Relaxed structures from a DFT study of the Σ5 (110)/(7-10)[001] asymmetric tilt grain boundary in bcc Mo

They can include metastable forms and reference structures, such as a clean host or a free molecule. Learned potentials proposed many of the starting structures, and made any amorphous part.

One form of the boundary (Mo128), relaxed in r2SCAN:
128
Lattice="6.3016 0 0.0014 1.5754 11.1397 0.0008 0.8218 0.4843 29.0106" pbc="T T T"
Mo 5.508 1.11 0
Mo 5.52 5.576 0.002
Mo 3.939 7.8 0.006
Mo 7.091 7.802 0.006
Mo 2.375 10.031 0
Mo 5.519 10.026 0.004
Mo 0.782 1.099 2.228
Mo 3.932 1.103 2.225
Mo 2.362 3.344 2.214
Mo 5.513 3.345 2.212
Mo 3.944 5.583 2.227
Mo 7.093 5.585 2.227
Mo 2.369 7.806 2.23
Mo 5.519 7.807 2.238
Mo 3.936 10.018 2.238
Mo 7.086 10.017 2.243
Mo 2.348 1.101 4.431
Mo 5.498 1.106 4.431
Mo 0.757 3.335 4.414
Mo 3.914 3.337 4.414
Mo 2.4 5.607 4.41
Mo 5.55 5.608 4.421
Mo 3.954 7.825 4.509
Mo 7.111 7.83 4.526
Mo 2.353 9.983 4.48
Mo 5.505 9.989 4.475
Mo 4.052 5.683 6.542
Mo 7.222 5.658 6.528
Mo 2.222 3.292 6.586
Mo 5.357 3.297 6.588
Mo 0.766 1.061 6.652
Mo 3.913 1.053 6.652
Mo 3.857 10.037 6.664
Mo 7.005 10.061 6.661
Mo 5.677 7.824 6.973
Mo 2.55 7.88 7.487
Mo 2.732 4.881 8.528
Mo 5.89 4.921 8.524
Mo 2.703 1.836 8.809
Mo 5.855 1.839 8.802
Mo 4.544 9.752 9.079
Mo 7.679 9.764 9.081
Mo 4.333 6.754 9.56
Mo 7.464 6.754 9.562
Mo 1.176 3.564 10.158
Mo 4.334 3.567 10.155
Mo 1.22 0.448 10.457
Mo 4.366 0.448 10.467
Mo 2.807 8.483 10.842
Mo 5.957 8.483 10.857
Mo 2.771 5.394 11.445
Mo 5.92 5.389 11.458
Mo 2.774 2.239 11.893
Mo 5.924 2.238 11.892
Mo 4.367 10.268 12.24
Mo 7.523 10.272 12.246
Mo 4.347 7.16 12.694
Mo 7.5 7.161 12.691
Mo 1.194 4.029 13.209
Mo 4.348 4.031 13.208
Mo 1.2 0.904 13.609
Mo 4.351 0.908 13.615
Mo 2.789 8.937 14.009
Mo 5.939 8.938 14.002
Mo 2.778 5.811 14.499
Mo 5.927 5.814 14.512
Mo 2.766 2.687 15.008
Mo 5.916 2.688 15.002
Mo 4.355 10.717 15.395
Mo 7.506 10.721 15.402
Mo 4.358 7.595 15.803
Mo 7.512 7.596 15.802
Mo 1.205 4.464 16.32
Mo 4.358 4.465 16.316
Mo 1.182 1.353 16.764
Mo 4.339 1.357 16.771
Mo 2.781 9.387 17.119
Mo 5.931 9.386 17.118
Mo 2.785 6.236 17.553
Mo 5.935 6.231 17.565
Mo 2.748 3.142 18.154
Mo 5.898 3.142 18.169
Mo 4.339 11.177 18.544
Mo 7.486 11.178 18.553
Mo 4.372 8.058 18.856
Mo 7.529 8.061 18.853
Mo 1.241 4.871 19.448
Mo 4.372 4.871 19.451
Mo 1.026 1.861 19.929
Mo 4.162 1.873 19.931
Mo 2.85 9.786 20.208
Mo 6.002 9.789 20.201
Mo 2.815 6.704 20.487
Mo 5.973 6.744 20.483
Mo 6.155 3.745 21.524
Mo 3.028 3.801 22.037
Mo 1.7 1.564 22.349
Mo 4.848 1.588 22.347
Mo 3.348 8.328 22.423
Mo 6.483 8.333 22.424
Mo 4.792 10.572 22.358
Mo 7.939 10.564 22.358
Mo 4.654 5.942 22.468
Mo 1.484 5.967 22.482
Mo 3.2 1.636 24.536
Mo 6.353 1.642 24.53
Mo 1.594 3.795 24.484
Mo 4.752 3.8 24.501
Mo 3.155 6.017 24.59
Mo 6.306 6.018 24.601
Mo 4.791 8.288 24.597
Mo 7.949 8.29 24.597
Mo 3.207 10.519 24.579
Mo 6.358 10.524 24.58
Mo 1.62 1.608 26.767
Mo 4.769 1.607 26.772
Mo 3.186 3.818 26.772
Mo 6.336 3.82 26.781
Mo 1.613 6.04 26.784
Mo 4.761 6.042 26.784
Mo 3.192 8.28 26.799
Mo 6.344 8.281 26.796
Mo 4.774 10.522 26.785
Mo 7.923 10.526 26.782
Mo 3.186 1.599 29.006
Mo 1.614 3.823 29.004
Mo 4.766 3.825 29.005
Mo 3.185 6.049 29.008

One form of the boundary (Mo62), relaxed in r2SCAN:
62
Lattice="3.1508 0 0.0001 -1.5754 11.1397 0.0007 0.9484 -2.0431 28.1213" pbc="T T T"
Mo 1.575 0 0
Mo -0.006 2.217 0.001
Mo 1.573 4.45 0
Mo 0.003 6.691 0.001
Mo 1.582 8.924 0
Mo 3.146 -0.007 2.243
Mo 1.568 2.214 2.231
Mo 0.002 4.453 2.221
Mo 1.581 6.698 2.22
Mo 0.004 8.923 2.234
Mo -0.011 2.214 4.447
Mo 1.547 4.444 4.423
Mo 0.035 6.714 4.41
Mo 1.567 -0.031 4.483
Mo 1.587 8.947 4.499
Mo 1.694 6.776 6.518
Mo -0.156 4.412 6.625
Mo 3.09 -0.007 6.688
Mo 1.567 2.159 6.662
Mo 0.114 8.928 6.964
Mo 0.394 6.095 8.54
Mo 0.408 3.015 8.802
Mo 0.709 -0.202 9.089
Mo 2.004 7.968 9.548
Mo 2.011 4.745 10.144
Mo 2.062 1.615 10.454
Mo 0.507 9.663 10.888
Mo 0.457 6.589 11.455
Mo 0.47 3.424 11.873
Mo 0.498 0.311 12.253
Mo 2.035 8.357 12.717
Mo 2.043 5.223 13.176
Mo 2.055 2.077 13.585
Mo 2.05 -1.021 14.061
Mo 0.47 7.022 14.537
Mo 0.481 3.875 14.946
Mo 0.489 0.741 15.404
Mo 2.026 8.787 15.868
Mo 2.054 5.674 16.248
Mo 2.068 2.509 16.666
Mo 2.018 -0.564 17.233
Mo 0.463 7.484 17.667
Mo 0.514 4.354 17.978
Mo 0.521 1.131 18.574
Mo 1.815 9.3 19.033
Mo 2.117 6.084 19.319
Mo 2.13 3.003 19.581
Mo 2.41 0.17 21.158
Mo -0.566 9.105 21.433
Mo 2.681 4.686 21.496
Mo 0.958 6.94 21.46
Mo 0.83 2.322 21.604
Mo 0.937 0.151 23.622
Mo 0.958 9.129 23.638
Mo 2.489 2.384 23.711
Mo 0.978 4.655 23.698
Mo 2.535 6.885 23.674
Mo 2.52 0.175 25.887
Mo 0.943 2.4 25.901
Mo 2.522 4.645 25.901
Mo 0.956 6.884 25.891
Mo -0.622 9.106 25.878
